Relaxed structures: amorphous Ti55Y26Cu12Mg7

A learned potential made each cell by melting and quenching, and DFT then relaxed it at 0 K.

A cell of the glass, with its volume free (12 Cu, 7 Mg, 55 Ti and 26 Y atoms), relaxed in r2SCAN:
100
Lattice="12.7973 0 0 0 12.7973 0 0 0 12.7973" pbc="T T T"
Y 2.524 3.657 0.213
Ti 6.15 8.053 0.359
Ti 10.168 10.243 0.441
Ti 4.747 0.657 0.462
Ti 5.479 10.856 0.489
Cu 10.312 4.92 0.935
Cu 7.83 9.626 1.287
Cu 12.723 5.549 1.366
Y 11.757 2.543 1.485
Y 2.484 6.954 1.537
Ti 7.992 3.865 1.745
Ti 2.811 10.966 1.688
Mg 12.553 12.096 1.701
Ti 7.006 1.218 1.826
Ti 2.246 1 1.896
Ti 9.55 12.693 1.89
Ti 4.66 2.688 2.196
Y 9.069 7.038 2.302
Y 5.784 5.917 2.415
Y 12.403 8.684 2.456
Ti 4.67 9.12 2.492
Ti 6.816 11.434 2.822
Ti 4.381 12.751 3.132
Y 1.82 4.05 3.336
Mg 9.478 9.942 3.345
Cu 0.3 1.19 3.744
Mg 11.365 5.168 3.662
Ti 6.828 8.712 3.739
Ti 2.276 8.952 3.891
Y 9.336 2.206 4.036
Cu 8.622 4.868 4.098
Ti 1.775 11.791 4.128
Ti 3.707 6.654 4.485
Ti 0.989 6.757 4.522
Ti 6.353 0.771 4.647
Y 5.936 3.773 4.749
Y 11.588 11.786 4.724
Ti 4.06 10.55 4.936
Ti 8.644 12.204 4.933
Y 2.909 1.543 5.315
Ti 7.657 6.625 5.421
Ti 12.533 2.935 5.494
Cu 0.436 9.367 5.609
Ti 6.478 11.02 5.63
Y 10.786 7.892 5.806
Ti 5.506 8.317 5.975
Ti 8.201 9.295 6.041
Ti 10.228 4.236 6.264
Cu 4.483 12.503 6.465
Ti 10.596 1.378 6.706
Y 2.232 4.505 6.702
Ti 12.381 5.501 6.678
Ti 7.959 1.245 6.781
Ti 0.395 0.529 6.958
Ti 7.811 4.177 6.999
Ti 2.013 11.083 6.976
Y 2.514 7.874 7.087
Mg 5.193 5.727 7.196
Ti 11.965 10.96 7.559
Ti 9.241 11.573 7.591
Ti 4.749 10.151 7.879
Y 5.286 2.409 7.997
Mg 7.546 7.437 8.099
Ti 12.056 3.111 8.161
Ti 6.374 12.41 8.188
Cu 9.741 9.075 8.429
Cu 7.218 9.996 8.416
Mg 1.876 2.048 8.905
Y 10.119 5.855 8.918
Y 12.567 8.373 8.938
Cu 0.599 5.694 9.001
Ti 3.58 12.492 8.976
Ti 11.239 0.379 9.188
Y 8.877 2.492 9.338
Ti 0.831 11.933 9.373
Ti 2.678 10.077 9.711
Y 3.175 4.744 9.878
Y 6.726 4.849 9.982
Y 4.955 7.808 9.98
Ti 8.531 12.248 10.022
Ti 10.858 10.657 10.181
Ti 5.368 10.985 10.501
Ti 6.401 0.738 10.979
Ti 3.982 1.854 10.957
Y 8.132 9.101 10.958
Cu 10.977 2.223 11.072
Mg 1.687 7.132 11.247
Y 12.446 4.447 11.33
Cu 9.492 4.316 11.549
Y 0.794 1.031 11.705
Ti 3.116 11.88 11.799
Ti 10.597 12.63 12.077
Y 10.986 7.348 12.162
Y 0.496 10.135 12.158
Ti 4.888 5.661 12.36
Ti 6.222 3.089 12.525
Ti 3.674 9.23 12.499
Ti 8.851 1.917 12.635
Ti 7.669 5.747 12.609
Ti 7.915 12.011 12.785

A cell of the glass, with its volume free (12 Cu, 7 Mg, 55 Ti and 26 Y atoms), relaxed in r2SCAN:
100
Lattice="12.7957 0 0 0 12.7957 0 0 0 12.7957" pbc="T T T"
Ti 5.903 1.399 0.05
Ti 12.735 2.072 0.12
Mg 10.559 6.426 0.159
Ti 10.756 11.575 0.213
Ti 8.366 0.12 0.468
Ti 10.172 3.253 0.572
Ti 1.414 9.586 0.704
Ti 2.774 6.05 0.818
Ti 5.082 3.787 0.865
Ti 0.4 4.633 0.962
Y 2.814 0.983 1.056
Ti 6.102 11.447 1.124
Ti 3.856 8.457 1.234
Ti 6.732 8.372 1.421
Ti 0.296 7.257 1.529
Ti 7.779 2.768 1.849
Ti 11.647 9.532 1.944
Ti 10.289 0.955 2.017
Ti 9.273 8.263 1.971
Ti 7.984 5.766 2.091
Ti 5.133 6.025 2.389
Ti 9.293 11.045 2.436
Ti 2.895 3.934 2.491
Ti 10.802 4.741 2.536
Y 0.399 11.988 2.602
Ti 3.648 10.77 2.686
Y 5.178 1.22 3.114
Y 12.787 2.488 3.252
Ti 7.992 0.27 3.352
Ti 1.224 9.12 3.443
Ti 2.858 6.863 3.524
Ti 0.671 5.386 3.568
Ti 11.156 7.202 3.648
Cu 4.894 8.603 3.576
Mg 6.77 10.314 3.701
Ti 9.607 2.75 3.975
Ti 7.053 7.321 4.108
Y 6.207 4.168 4.443
Ti 9.04 5.501 4.491
Mg 2.482 1.224 4.608
Ti 9.176 9.111 4.747
Cu 2.272 11.356 4.79
Ti 11.789 9.502 4.914
Y 10.567 12.457 5.106
Ti 11.333 4.753 5.18
Cu 4.744 6.655 5.304
Mg 3.386 9 5.522
Y 2.579 4.5 5.635
Ti 0.719 7.27 5.661
Cu 0.403 12.554 5.714
Cu 8.014 11.332 5.81
Y 5.004 11.82 5.78
Y 7.858 1.577 6.117
Cu 8.361 7.03 6.435
Ti 10.905 7.298 6.422
Mg 4.707 2.224 6.615
Y 12.355 2.34 6.759
Y 6.308 8.759 6.958
Y 1.081 10.133 7.095
Y 9.295 4.511 7.539
Y 5.934 5.236 7.587
Y 2.25 0.477 7.681
Cu 9.347 12.507 7.692
Ti 12.469 5.376 7.775
Y 9.68 9.595 7.938
Y 3.031 7.257 8.245
Cu 5.01 0.183 8.354
Ti 7.17 11.62 8.368
Ti 12.662 7.939 8.453
Y 2.78 3.916 8.83
Cu 8.073 7.152 8.836
Y 11.852 12.123 8.844
Mg 9.894 1.753 9.007
Y 6.779 2.042 9.208
Ti 10.525 6.784 9.315
Y 4.054 10.516 9.317
Ti 7.259 9.614 9.92
Mg 0.417 2.171 10.024
Cu 7.775 4.889 10.014
Cu 1.278 9.482 10.036
Ti 5.953 6.852 10.101
Ti 9.033 12.017 10.593
Y 3.66 1.242 10.66
Y 10.787 4.182 10.762
Cu 3.502 5.753 10.85
Ti 5.358 4.01 10.994
Y 0.646 6.379 11.065
Ti 6.317 12.071 11.14
Y 11.339 9.177 11.309
Ti 3.078 8.336 11.478
Y 0.891 11.961 11.6
Ti 10.739 1.104 11.735
Ti 8.1 7.57 11.687
Ti 5.737 9.124 11.712
Ti 8.234 2.384 11.753
Ti 2.483 3.692 12.242
Ti 7.619 4.833 12.536
Ti 5.359 6.498 12.574
Ti 3.79 10.874 12.607
Ti 8.427 10.079 12.676

A cell of the glass, with its volume free (12 Cu, 7 Mg, 55 Ti and 26 Y atoms), relaxed in r2SCAN:
100
Lattice="12.789 0 0 0 12.789 0 0 0 12.789" pbc="T T T"
Mg 4.263 4.51 0.085
Ti 8.58 11.704 0.069
Y 5.778 7.311 0.333
Ti 8.044 9.131 0.431
Ti 11.998 2.084 0.642
Cu 0.392 6.326 0.646
Y 0.411 9.289 0.577
Y 5.795 12.625 0.734
Y 10.431 7.107 0.759
Y 2.954 1.785 0.931
Cu 6.002 2.575 1.545
Cu 10.725 4.321 1.546
Cu 5.412 9.801 1.487
Ti 11.289 12.422 1.633
Y 8.864 1.476 1.698
Y 2.881 11.112 1.945
Y 7.813 5.013 2.004
Y 2.778 7.385 1.951
Ti 9.928 10.025 1.971
Y 0.612 4.248 2.578
Ti 0.747 0.799 2.723
Ti 7.46 11.057 2.693
Mg 8.136 8.054 3.132
Y 4.402 4.121 3.163
Y 12.568 10.521 3.519
Mg 4.717 0.718 3.636
Ti 11.431 1.859 3.656
Y 12.059 7.295 3.787
Mg 5.46 7.137 3.91
Ti 7.292 2.389 3.985
Ti 9.712 11.951 4.052
Cu 2.246 5.853 4.218
Y 5.005 10.304 4.438
Y 10.084 4.656 4.499
Y 2.195 8.604 5.103
Y 2.148 2.398 5.16
Ti 6.939 4.695 5.155
Ti 9.958 9.141 5.234
Ti 7.386 12.764 5.166
Ti 7.721 9.99 5.427
Mg 2.129 11.94 5.368
Ti 9.632 1.553 5.456
Ti 12.055 12.63 5.6
Ti 5.183 2.767 5.773
Ti 8.221 7.039 5.881
Ti 3.959 5.148 6.015
Ti 12.254 9.479 6.319
Y 0.824 5.522 6.55
Ti 7.479 2.389 6.868
Y 12.058 2.562 6.954
Ti 10.841 7.006 7.077
Y 5.241 7.946 7.122
Cu 3.418 10.369 7.061
Y 5.016 12.734 7.064
Ti 9.02 4.651 7.24
Y 9.6 11.703 7.236
Ti 6.121 4.752 7.674
Cu 1.007 10.906 7.686
Ti 3.58 3.227 7.871
Ti 8.992 8.843 7.901
Cu 7.434 0.338 8.495
Y 1.882 8.309 8.521
Y 2.201 0.595 8.671
Ti 9.581 1.893 8.671
Ti 11.594 9.224 8.743
Ti 6.496 10.364 8.664
Ti 3.57 5.603 8.787
Ti 7.674 6.633 8.789
Ti 10.89 4.483 9.075
Cu 12.686 6.394 9.133
Mg 11.929 12.465 9.096
Ti 5.996 2.543 9.432
Ti 1.023 4.078 9.393
Ti 3.904 10.587 9.618
Ti 8.166 4.054 9.75
Ti 10.232 7.013 9.904
Ti 8.39 11.444 10.139
Ti 5.019 8.045 10.245
Ti 5.528 12.728 10.173
Ti 11.735 2.41 10.5
Ti 3.281 3.044 10.542
Ti 5.777 5.207 10.466
Ti 7.86 8.601 10.491
Mg 0.99 10.656 10.499
Cu 12.497 7.875 11.042
Ti 8.195 1.286 11.112
Cu 1.189 1.431 11.09
Y 2.277 6.525 11.306
Ti 5.967 10.344 11.466
Ti 11.922 4.991 11.565
Ti 8.268 5.997 11.595
Y 10.626 9.914 11.557
Ti 3.257 12.214 11.668
Ti 10.71 0.182 11.762
Cu 5.187 1.969 11.858
Ti 9.751 3.487 12.056
Ti 3.367 9.464 12.062
Ti 7.056 3.536 12.185
Ti 1.266 3.733 12.198
Ti 0.631 12.574 12.785

A cell of the glass, with its volume free (12 Cu, 7 Mg, 55 Ti and 26 Y atoms), relaxed in r2SCAN:
100
Lattice="12.77 0 0 0 12.77 0 0 0 12.77" pbc="T T T"
Ti 3.977 6.678 0.104
Y 11.183 8.426 0.058
Cu 11.563 5.356 0.273
Y 2.778 12.141 0.568
Ti 0.199 3.388 0.891
Y 6.087 4.286 0.92
Cu 6.136 12.22 0.879
Ti 8.246 1.281 1.085
Y 8.981 10.977 1.133
Mg 12.44 11.36 1.27
Ti 6.246 7.706 1.377
Ti 11.148 1.302 1.585
Mg 4.865 1.495 1.733
Ti 3.871 8.864 1.748
Ti 9.369 3.594 1.83
Cu 2.85 3.752 2.02
Y 1.194 6.19 1.955
Ti 8.731 7.98 2.366
Ti 10.689 6.361 2.471
Ti 6.194 10.202 2.528
Ti 1.504 1.612 2.698
Cu 7.763 5.69 2.864
Ti 11.721 4.206 3.135
Y 4.276 5.981 3.058
Y 1.285 9.332 3.189
Ti 7.141 2.778 3.406
Ti 11.102 8.85 3.376
Ti 7.179 12.519 3.49
Ti 10.728 11.857 3.612
Ti 9.354 1.511 3.739
Y 3.816 11.923 3.893
Ti 11.996 1.789 4.225
Cu 6.997 7.803 4.18
Ti 0.62 12.122 4.248
Ti 8.682 9.905 4.253
Ti 1.209 3.948 4.438
Y 4.053 2.657 4.5
Ti 9.228 4.383 4.577
Ti 12.388 6.536 4.746
Y 4.471 8.669 4.829
Ti 9.683 7.281 5.08
Y 6.176 5.278 5.398
Ti 11.704 10.162 5.595
Ti 1.587 1.447 5.667
Ti 9.047 12.175 5.793
Ti 11.547 4.057 5.854
Mg 2.49 6.357 5.914
Y 6.89 1.372 6.114
Y 6.515 10.686 6.073
Ti 11.645 0.033 6.234
Y 1.854 10.016 6.449
Ti 9.822 2.029 6.739
Cu 2.536 3.704 6.766
Mg 3.9 12.762 7.14
Ti 11.892 7.927 7.212
Ti 9.711 9.673 7.218
Ti 8.083 4.062 7.336
Y 7.486 7.555 7.369
Cu 4.557 7.242 7.548
Ti 12.611 2.288 7.574
Ti 10.206 5.736 7.685
Mg 4.98 2.834 7.905
Ti 1.002 12.61 7.864
Y 0.465 5.233 8.125
Cu 6.087 5.234 8.297
Ti 12.171 10.427 8.38
Ti 9.954 12.266 8.363
Cu 6.467 12.392 8.425
Y 4.728 9.992 8.69
Ti 2.185 2.206 8.818
Y 2.232 8.044 9.086
Ti 7.786 10.314 9.068
Ti 10.524 3.328 9.217
Y 3.415 5.098 9.314
Ti 9.645 7.947 9.542
Y 8.086 1.592 9.615
Ti 11.973 0.874 9.709
Ti 8.572 5.227 9.662
Ti 2.093 11.073 9.801
Ti 12.264 8.448 10.064
Y 4.634 0.452 10.351
Y 5.934 7.032 10.441
Ti 11.142 5.697 10.491
Cu 1.767 0.593 10.615
Ti 0.202 3.347 10.612
Mg 5.953 3.802 10.613
Ti 9.95 10.589 10.578
Ti 12.462 11.258 11.077
Ti 7.526 11.936 11.401
Mg 1.101 6.007 11.531
Ti 7.963 9.093 11.561
Ti 10.262 0.316 11.788
Cu 8.205 3.252 11.968
Ti 10.704 3.041 12.079
Y 2.995 3.056 12.094
Y 5.148 9.933 12.105
Cu 6.242 1.627 12.206
Y 1.838 9.066 12.25
Ti 0.211 1.164 12.353
Y 8.679 6.092 12.533

A cell of the glass, with its volume free (12 Cu, 7 Mg, 55 Ti and 26 Y atoms), relaxed in r2SCAN:
100
Lattice="12.7722 0 0 0 12.7722 0 0 0 12.7722" pbc="T T T"
Y 5.199 0.451 0.017
Ti 1.901 6.064 0.089
Ti 1.538 9.182 0.227
Y 5.013 9.898 0.287
Ti 12.187 10.994 0.259
Ti 10.538 3.296 0.375
Ti 6.875 7.155 0.38
Ti 8.015 4.662 0.628
Cu 3.805 7.57 0.66
Y 4.962 4.696 1.079
Ti 7.968 9.579 1.148
Cu 7.78 12.297 1.068
Ti 11.508 8.559 1.221
Ti 12.045 5.658 1.359
Ti 9.348 6.991 1.46
Ti 9.747 0.943 1.646
Y 2.373 12.627 1.788
Ti 12.61 2.993 1.889
Ti 10.159 10.844 2.304
Ti 12.13 0.149 2.409
Y 6.951 2.163 2.454
Ti 0.365 10.272 2.539
Cu 3.563 2.553 2.602
Ti 1.133 7.418 2.582
Ti 1.888 4.666 2.699
Mg 9.864 4.402 2.894
Ti 3.759 6.703 2.947
Ti 6.065 8.272 2.923
Ti 7.34 5.93 3.06
Y 3.354 9.721 3.11
Y 6.441 11.311 3.335
Ti 11.34 7.212 3.525
Ti 1.066 2.053 3.812
Ti 8.727 8.645 3.849
Ti 9.033 0.083 4.158
Ti 10.923 2.101 4.184
Ti 12.452 4.602 4.304
Ti 11.336 9.658 4.595
Y 4.037 1.031 4.929
Y 4.765 4.541 4.873
Y 1.435 11.828 4.981
Ti 1.926 6.133 5.07
Ti 11.49 12.371 5.103
Ti 9.568 6.193 5.216
Ti 1.263 8.753 5.218
Y 7.983 3.423 5.337
Ti 4.145 7.743 5.408
Ti 6.968 6.764 5.78
Ti 1.953 3.459 5.949
Mg 6.889 9.541 6.037
Ti 12.057 7.207 6.159
Ti 9.486 11.025 6.171
Ti 12.728 1.704 6.468
Y 3.973 10.584 6.542
Y 6.915 0.302 6.573
Ti 9.926 1.018 6.622
Mg 10.851 3.925 6.642
Ti 9.709 8.488 6.713
Ti 12.228 10.088 6.941
Ti 0.67 5.251 7.301
Cu 8.564 5.327 7.453
Mg 4.642 2.631 7.643
Ti 2.324 7.888 7.613
Ti 2.119 0.092 7.815
Ti 5.139 7.796 7.817
Ti 3.373 5.454 7.937
Cu 4.579 0.025 8.075
Ti 6.175 5.271 8.16
Mg 7.867 2.925 8.535
Cu 1.56 10.383 8.543
Ti 7.588 7.518 8.758
Ti 12.668 8.142 8.788
Y 11.758 12.436 8.815
Y 10.589 6.267 8.931
Cu 10.475 9.713 8.862
Y 7.848 10.636 8.856
Cu 8.959 0.575 9.05
Y 1.559 2.772 9.181
Y 10.865 2.96 9.769
Ti 0.963 5.799 9.76
Y 4.52 10.361 9.754
Mg 6.36 0.413 9.862
Cu 3.743 1.072 10.089
Ti 2.085 8.182 10.443
Ti 7.817 5.418 10.562
Ti 12.691 9.938 10.599
Y 5.337 3.426 10.712
Y 4.834 6.752 10.657
Cu 2.895 4.768 10.918
Cu 6.788 8.804 10.937
Y 1.938 12.034 11.169
Y 9.55 8.559 11.351
Ti 12.523 7.349 11.623
Cu 7.043 11.183 11.668
Y 9.755 11.985 11.676
Y 8.171 2.096 11.772
Ti 10.208 5.515 11.834
Ti 12.692 4.308 11.941
Mg 12.262 1.176 12.21
Y 2.403 2.674 12.699

A cell of the glass, with its volume free (12 Cu, 7 Mg, 55 Ti and 26 Y atoms), relaxed in r2SCAN:
100
Lattice="12.7861 0 0 0 12.7861 0 0 0 12.7861" pbc="T T T"
Ti 11.26 4.85 0.026
Mg 4.654 0.956 0.072
Ti 12.271 2.072 0.144
Ti 1.613 12.754 0.051
Ti 4.293 5.348 0.178
Mg 7.952 0.192 0.253
Ti 9.377 2.956 0.528
Ti 0.817 4.605 0.724
Ti 11.275 8.941 0.679
Ti 6.399 3.16 0.829
Y 3.749 10.607 0.983
Cu 6.758 10.645 1.188
Cu 9.446 10.844 1.6
Ti 3.11 3.309 1.728
Ti 1.033 8.553 1.694
Ti 4.465 7.677 1.887
Y 7.902 8.181 1.948
Cu 3.159 0.788 2.088
Ti 10.564 0.881 2.089
Ti 9.126 5.277 2.094
Ti 2.342 6.279 2.055
Ti 11.863 6.421 2.207
Y 0.056 11.368 2.372
Ti 0.803 1.7 2.469
Ti 6.074 5.34 2.473
Ti 11.126 3.422 2.607
Y 6.042 0.113 2.793
Ti 8.248 2.637 2.853
Ti 5.333 2.828 3.366
Ti 1.093 4.394 3.373
Cu 2.618 9.583 3.399
Y 10.787 8.859 3.911
Y 5.677 9.755 3.981
Ti 3.794 5.035 4.105
Y 8.932 11.813 4.187
Cu 5.735 7 4.314
Ti 0.692 7.081 4.347
Y 3.103 12.129 4.343
Ti 2.846 2.386 4.427
Ti 3.314 7.707 4.701
Y 12.164 0.597 4.892
Cu 7.328 1.438 4.896
Mg 8.153 7.396 4.946
Y 10.71 5.511 4.959
Mg 9.771 2.425 5.354
Y 6.91 4.334 5.393
Y 0.794 10.024 5.591
Cu 6.166 11.976 5.666
Ti 5.128 1.399 6.022
Y 0.557 3.511 6.159
Cu 4.192 3.732 6.418
Ti 2.372 5.864 6.403
Mg 10.602 10.985 6.895
Y 7.529 9.859 7.028
Y 3.81 9.94 7.165
Y 2.21 0.435 7.304
Y 5.255 6.861 7.261
Cu 1.773 8.004 7.335
Y 8.131 0.603 7.489
Y 11.599 7.921 7.454
Y 8.519 6.57 7.983
Y 11.629 0.999 8.1
Y 10.562 4.077 8.187
Ti 4.244 1.955 8.692
Y 6.814 3.614 8.666
Ti 3.543 4.66 8.744
Ti 0.712 5.584 8.723
Ti 5.51 11.938 8.683
Y 0.669 10.938 9.021
Ti 1.573 2.959 9.16
Cu 9.151 9.164 9.256
Ti 3.197 7.143 9.522
Cu 10.41 11.47 9.466
Ti 6.071 9.139 9.635
Ti 0.913 8.152 9.784
Ti 7.897 11.441 9.827
Ti 11.043 6.482 10.212
Ti 6.214 0.982 10.388
Ti 3.38 0.06 10.489
Ti 0.57 0.82 10.548
Ti 5.565 5.993 10.47
Mg 3.393 9.944 10.486
Y 9.634 1.566 10.597
Ti 12.343 3.563 10.63
Ti 11.3 9.155 10.603
Ti 7.988 7.327 10.662
Ti 4.728 3.326 10.983
Ti 9.16 4.778 10.991
Ti 1.993 5.101 11.101
Cu 7.329 3.14 11.406
Ti 5.788 11.27 11.483
Ti 2.255 2.404 11.803
Mg 8.558 9.8 12.033
Ti 0.753 9.866 12.039
Ti 0.218 7.11 12.208
Ti 5.76 8.161 12.205
Y 11.164 11.908 12.199
Ti 2.889 7.735 12.424
Ti 9.698 6.926 12.62
Ti 7.109 5.696 12.75
